Relaxed point defects in SrPt3Zn2 (P6/mmm)

Each is one defect in a periodic cell, named by the atoms that it adds and removes. Nearby atoms may have rearranged, and its site needn't be the most stable one. Unless it was free, the lattice is the bulk crystal's, which may come from another functional.

One Pt vacancy (Pt26Sr9Zn18), relaxed in r2SCAN:
53
Lattice="0 9.7333 0 8.4293 -4.8667 0 0 0 -11.9306" pbc="T T T"
Zn 2.81 -1.611 -11.862
Zn 2.81 1.611 -11.862
Pt 7.024 -2.433 -9.942
Pt 8.309 0 -9.942
Pt 7.024 2.433 -9.942
Pt 1.439 2.512 -9.942
Pt 4.18 2.512 -9.942
Pt 5.74 4.867 -9.942
Pt 1.439 7.221 -9.942
Pt 4.18 7.221 -9.942
Zn 2.81 -1.611 -8.023
Zn 2.81 1.611 -8.023
Zn 5.623 -3.238 -7.949
Zn 8.426 -1.628 -7.949
Sr 5.63 0 -7.925
Zn 8.426 1.628 -7.949
Zn 5.623 3.238 -7.949
Sr 2.81 4.867 -7.922
Sr 8.419 4.867 -7.925
Pt 4.209 -2.421 -5.974
Pt 7.024 -2.433 -5.957
Pt 2.81 0 -6.038
Pt 1.411 2.421 -5.974
Pt 4.209 2.421 -5.974
Pt 7.024 2.433 -5.957
Pt 0.005 4.867 -5.963
Pt 5.614 4.867 -5.963
Pt 1.411 7.312 -5.974
Zn 2.81 -1.575 -3.977
Sr 5.631 0 -3.977
Zn 2.81 1.575 -3.977
Zn 0.018 3.24 -3.977
Zn 5.602 3.24 -3.977
Sr 2.81 4.867 -3.977
Sr 8.418 4.867 -3.977
Zn 0.018 6.493 -3.977
Zn 5.602 6.493 -3.977
Pt 4.209 -2.421 -1.98
Pt 7.024 -2.433 -1.997
Pt 1.411 2.421 -1.98
Pt 4.209 2.421 -1.98
Pt 7.024 2.433 -1.997
Pt 0.005 4.867 -1.991
Pt 5.614 4.867 -1.991
Pt 1.411 7.312 -1.98
Pt 2.81 0 -1.915
Zn 5.623 -3.238 -0.005
Zn 8.426 -1.628 -0.005
Sr 5.63 0 -0.029
Zn 8.426 1.628 -0.005
Zn 5.623 3.238 -0.005
Sr 2.81 4.867 -0.032
Sr 8.419 4.867 -0.029
